Relaxed surfaces of CoGeTe (Pbca)

Miller indices refer to the conventional cell with roughly a = 6.2 Å, b = 6.2 Å, c = 11.1 Å. A slab's termination, or an adsorbate's site, needn't be the most stable one. Unless it was free, the lattice is the bulk crystal's, which may come from another functional.

A (001) slab (8 Co, 8 Ge and 8 Te atoms), relaxed in r2SCAN:
24
Lattice="6.1685 0 0 0 6.2079 0 0 0 23.7285" pbc="T T F"
Te 3.82 2.97 7.077
Te 5.433 6.074 7.077
Co 3.118 0.727 7.945
Co 6.135 3.831 7.945
Ge 0.967 1.691 8.273
Ge 2.117 4.795 8.273
Ge 4.104 1.431 9.856
Ge 5.148 4.535 9.856
Co 0.011 2.423 10.32
Co 3.073 5.527 10.32
Te 0.734 0.069 11.03
Te 2.35 3.173 11.03
Te 3.818 0.069 12.698
Te 5.434 3.173 12.698
Co 3.096 2.423 13.409
Co 6.157 5.527 13.409
Ge 1.02 1.431 13.873
Ge 2.064 4.535 13.873
Ge 4.051 1.691 15.456
Ge 5.202 4.795 15.456
Co 0.034 0.727 15.784
Co 3.05 3.831 15.784
Te 0.735 2.97 16.651
Te 2.349 6.074 16.651

A (010) slab (16 Co, 16 Ge and 16 Te atoms), relaxed in r2SCAN:
48
Lattice="6.1685 0 0 0 11.1276 0 0 0 26.3727" pbc="T T F"
Ge 2.14 5.893 7.526
Ge 5.225 10.798 7.526
Te 5.588 7.499 8.285
Te 2.504 9.192 8.285
Te 3.217 2.129 8.516
Te 0.132 3.435 8.516
Co 5.382 1.175 9.335
Co 2.297 4.388 9.335
Co 3.25 6.903 9.251
Co 0.166 9.788 9.251
Ge 1.333 0.517 9.855
Ge 4.417 5.047 9.855
Ge 1.113 6.381 10.177
Ge 4.198 10.311 10.177
Co 3.192 1.221 10.961
Co 0.108 4.342 10.961
Te 3.962 7.558 11.626
Te 0.878 9.133 11.626
Te 5.503 2.018 11.697
Te 2.419 3.545 11.697
Co 0.151 6.794 12.343
Co 3.236 9.897 12.343
Ge 2.213 0.742 13.052
Ge 5.297 4.822 13.052
Ge 2.213 6.306 13.321
Ge 5.297 10.385 13.321
Co 0.151 1.231 14.029
Co 3.236 4.333 14.029
Te 3.962 1.995 14.747
Te 0.878 3.569 14.747
Te 5.503 7.582 14.675
Te 2.419 9.109 14.675
Co 3.192 6.785 15.412
Co 0.108 9.906 15.412
Ge 1.113 0.817 16.196
Ge 4.198 4.747 16.196
Ge 1.333 6.081 16.517
Ge 4.417 10.611 16.517
Co 5.382 6.739 17.038
Co 2.297 9.952 17.038
Co 3.25 1.339 17.122
Co 0.166 4.225 17.122
Te 3.217 7.692 17.856
Te 0.132 8.999 17.856
Te 5.588 1.936 18.088
Te 2.504 3.628 18.088
Ge 2.14 0.329 18.846
Ge 5.225 5.234 18.846

A (011) slab (16 Co, 16 Ge and 16 Te atoms), relaxed in r2SCAN:
48
Lattice="6.1685 0 0 0 12.7421 0 0 0 25.0996" pbc="T T F"
Te 0.389 9.15 7.806
Te 0.683 2.838 7.884
Ge 1.667 5.783 8.227
Co 2.908 3.858 8.526
Ge 1.421 12.412 8.495
Co 2.42 10.325 8.559
Ge 4.542 10.841 8.568
Te 3.84 1.481 8.682
Ge 5.057 4.783 8.848
Co 5.988 6.925 8.78
Te 3.555 7.89 8.881
Co 0.055 1.08 9.743
Co 0.088 11.043 9.946
Ge 0.964 7.403 10.706
Te 2.33 4.319 10.839
Ge 2.148 1.193 10.882
Co 6.162 5.288 11.033
Te 2.331 10.688 10.971
Co 3.051 8.289 11.37
Ge 5.19 12.477 11.408
Te 5.443 2.841 11.504
Ge 4.115 6.243 11.628
Te 5.426 9.307 11.649
Co 3.113 12.545 12.519
Co 3.056 2.578 12.581
Te 0.742 5.815 13.451
Ge 2.054 8.879 13.472
Te 0.726 12.281 13.595
Ge 0.979 2.646 13.691
Co 3.118 6.833 13.729
Te 3.837 4.434 14.129
Co 0.007 9.834 14.067
Ge 4.021 1.187 14.217
Te 3.839 10.803 14.26
Ge 5.205 7.719 14.394
Co 6.08 4.079 15.154
Co 6.113 1.3 15.357
Te 2.614 7.233 16.218
Co 0.18 8.197 16.319
Ge 1.112 10.339 16.251
Te 2.329 0.899 16.417
Ge 1.626 4.281 16.532
Co 3.749 4.798 16.541
Ge 4.747 2.711 16.604
Co 3.261 11.264 16.573
Ge 4.502 9.339 16.873
Te 5.485 12.284 17.216
Te 5.78 5.972 17.293
